Relaxed structures: P-3m1 MgI2(0001) on Pmn21 Cu3AsS4(010)

6 cells of MgI2(0001) on 2 of Cu3AsS4(010), with [1-100] along [100]; the film is strained by +1.9% and −2.0% in the plane and +0.3% along its normal. The learned potential PET-MAD placed the film on the substrate, for up to three pairs of terminations. DFT then relaxed up to 6 Å on each side of the interface, with the rest of the substrate held and the rest of the film rigid, and the same atoms of each slab alone.

The interface (16 As, 48 Cu, 36 I, 18 Mg and 64 S atoms), relaxed in r2SCAN+rVV10:
182
Lattice="0 7.3351 0 -12.2147 0 0 0 0 57.6" pbc="T T F"
S -11.546 1.859 6.976
S -5.438 1.859 6.976
S -11.544 5.47 6.978
S -5.437 5.47 6.978
Cu -9.489 1.772 7.693
Cu -3.382 1.772 7.693
Cu -9.488 5.554 7.694
Cu -3.381 5.554 7.694
S -8.39 3.664 7.952
S -2.282 3.664 7.952
As -6.136 3.664 8.059
As -0.029 3.664 8.059
Cu -12.137 7.332 8.186
Cu -6.029 7.332 8.186
S -8.333 7.331 8.292
S -2.226 7.331 8.292
Cu -9.183 3.666 10.127
Cu -3.075 3.666 10.127
S -11.462 3.672 10.179
S -5.355 3.672 10.179
S -11.416 7.334 10.357
As -9.173 7.333 10.371
S -5.309 7.334 10.357
As -3.065 7.333 10.371
Cu -6.151 1.872 11.296
Cu -0.043 1.872 11.296
Cu -6.153 5.469 11.302
Cu -0.045 5.469 11.302
S -8.408 1.86 11.363
S -2.3 1.86 11.363
S -8.411 5.471 11.364
S -2.304 5.471 11.364
S -11.461 1.839 13.428
S -5.354 1.839 13.428
S -11.461 5.497 13.428
S -5.354 5.497 13.428
Cu -9.205 1.821 13.488
Cu -3.098 1.821 13.488
Cu -9.205 5.515 13.488
Cu -3.098 5.515 13.488
As -12.213 3.668 14.498
S -8.344 3.668 14.471
As -6.106 3.668 14.498
S -2.236 3.668 14.471
S -8.382 0 14.58
Cu -6.113 0 14.573
S -2.275 0 14.58
Cu -0.006 0 14.573
S -11.436 3.668 16.588
Cu -9.167 3.668 16.595
S -5.329 3.668 16.588
Cu -3.06 3.668 16.595
S -11.397 0 16.697
As -9.159 0 16.67
S -5.29 0 16.697
As -3.052 0 16.67
S -8.408 1.829 17.739
Cu -6.151 1.847 17.68
S -2.3 1.829 17.739
Cu -0.044 1.847 17.68
S -8.408 5.506 17.739
Cu -6.151 5.488 17.68
S -2.3 5.506 17.739
Cu -0.044 5.488 17.68
S -11.461 1.839 19.811
S -5.354 1.839 19.811
S -11.461 5.497 19.811
S -5.354 5.497 19.811
Cu -9.205 1.821 19.87
Cu -3.098 1.821 19.87
Cu -9.205 5.515 19.87
Cu -3.098 5.515 19.87
As -12.213 3.668 20.881
S -8.344 3.668 20.854
As -6.106 3.668 20.881
S -2.236 3.668 20.854
S -8.382 0 20.962
Cu -6.113 0 20.956
S -2.275 0 20.962
Cu -0.006 0 20.956
S -11.436 3.668 22.971
Cu -9.167 3.668 22.977
S -5.329 3.668 22.971
Cu -3.06 3.668 22.977
S -11.397 0 23.079
As -9.159 0 23.052
S -5.29 0 23.079
As -3.052 0 23.052
S -8.408 1.829 24.122
Cu -6.151 1.847 24.063
S -2.3 1.829 24.122
Cu -0.044 1.847 24.063
S -8.408 5.506 24.122
Cu -6.151 5.488 24.063
S -2.3 5.506 24.122
Cu -0.044 5.488 24.063
S -11.472 1.806 26.205
S -5.36 1.809 26.197
S -11.472 5.535 26.204
S -5.361 5.531 26.197
Cu -9.219 1.809 26.254
Cu -3.107 1.814 26.255
Cu -9.219 5.533 26.254
Cu -3.108 5.527 26.255
S -8.363 3.671 27.183
As -6.116 3.671 27.218
S -2.256 3.671 27.205
As -0.01 3.671 27.22
S -8.39 0.003 27.339
S -2.274 0.003 27.334
Cu -6.118 0.003 27.419
Cu -0.002 0.003 27.449
S -11.39 3.673 29.316
Cu -9.117 3.677 29.34
S -5.266 3.673 29.312
Cu -2.991 3.679 29.372
As -9.138 0.009 29.465
As -3.033 0.009 29.452
S -11.394 0.006 29.599
S -5.287 0.004 29.556
Cu -6.371 1.863 29.914
Cu -0.282 1.864 29.93
Cu -6.374 5.481 29.914
Cu -0.284 5.481 29.928
S -8.46 1.845 30.514
S -2.374 1.823 30.54
S -8.463 5.508 30.517
S -2.375 5.531 30.544
I -4.784 0.017 33.58
I -0.69 0.015 33.62
I -10.895 3.682 33.563
I -6.81 3.685 33.573
I -8.87 0.012 33.7
I -2.742 3.68 33.654
Mg -10.9 1.245 35.31
Mg -6.808 1.242 35.281
Mg -2.744 1.231 35.275
Mg -8.862 4.909 35.278
Mg -4.787 4.926 35.276
Mg -0.693 4.917 35.283
I -8.849 2.494 36.945
I -4.786 2.47 36.939
I -2.747 6.147 36.946
I -0.71 2.475 36.955
I -10.895 6.12 36.974
I -6.808 6.131 36.951
I -8.852 0.073 40.491
I -4.781 0.073 40.491
I -0.709 0.073 40.491
I -10.888 3.741 40.491
I -6.816 3.741 40.491
I -2.745 3.741 40.491
Mg -10.888 1.296 42.16
Mg -6.816 1.296 42.16
Mg -2.745 1.296 42.16
Mg -8.852 4.963 42.16
Mg -4.781 4.963 42.16
Mg -0.709 4.963 42.16
I -8.852 2.518 43.83
I -4.781 2.518 43.83
I -0.709 2.518 43.83
I -10.888 6.186 43.83
I -6.816 6.186 43.83
I -2.745 6.186 43.83
I -8.855 0.099 47.353
I -4.784 0.099 47.353
I -0.712 0.099 47.353
I -10.891 3.767 47.353
I -6.82 3.767 47.353
I -2.748 3.767 47.353
Mg -10.892 1.319 49.015
Mg -6.82 1.319 49.015
Mg -2.749 1.319 49.015
Mg -8.856 4.986 49.015
Mg -4.785 4.986 49.015
Mg -0.713 4.986 49.015
I -8.854 2.543 50.67
I -4.783 2.543 50.67
I -0.711 2.543 50.67
I -10.89 6.211 50.67
I -6.818 6.211 50.67
I -2.747 6.211 50.67

The strained slab of P-3m1 MgI2(0001) alone (36 I and 18 Mg atoms), relaxed in r2SCAN+rVV10:
54
Lattice="0 7.3351 0 -12.2147 0 0 0 0 30.24" pbc="T T F"
I -8.854 0.04 6.609
I -4.78 0.04 6.609
I -0.71 0.041 6.612
I -10.89 3.707 6.613
I -6.818 3.707 6.611
I -2.748 3.707 6.612
Mg -10.889 1.264 8.27
Mg -6.82 1.265 8.269
Mg -2.747 1.264 8.27
Mg -8.854 4.934 8.27
Mg -4.784 4.934 8.269
Mg -0.712 4.933 8.27
I -8.855 2.485 9.933
I -4.784 2.485 9.931
I -0.711 2.483 9.931
I -10.891 6.151 9.933
I -6.819 6.153 9.934
I -2.748 6.15 9.933
I -8.851 0.079 13.451
I -4.779 0.079 13.451
I -0.708 0.079 13.451
I -10.886 3.747 13.451
I -6.815 3.747 13.451
I -2.743 3.747 13.451
Mg -10.886 1.302 15.121
Mg -6.815 1.302 15.121
Mg -2.743 1.302 15.121
Mg -8.851 4.97 15.121
Mg -4.779 4.97 15.121
Mg -0.708 4.97 15.121
I -8.851 2.524 16.791
I -4.779 2.524 16.791
I -0.708 2.524 16.791
I -10.886 6.192 16.791
I -6.815 6.192 16.791
I -2.743 6.192 16.791
I -8.854 0.106 20.314
I -4.782 0.106 20.314
I -0.711 0.106 20.314
I -10.89 3.773 20.314
I -6.818 3.773 20.314
I -2.747 3.773 20.314
Mg -10.89 1.325 21.975
Mg -6.819 1.325 21.975
Mg -2.747 1.325 21.975
Mg -8.855 4.993 21.975
Mg -4.783 4.993 21.975
Mg -0.711 4.993 21.975
I -8.853 2.55 23.631
I -4.781 2.55 23.631
I -0.71 2.55 23.631
I -10.888 6.217 23.631
I -6.817 6.217 23.631
I -2.745 6.217 23.631
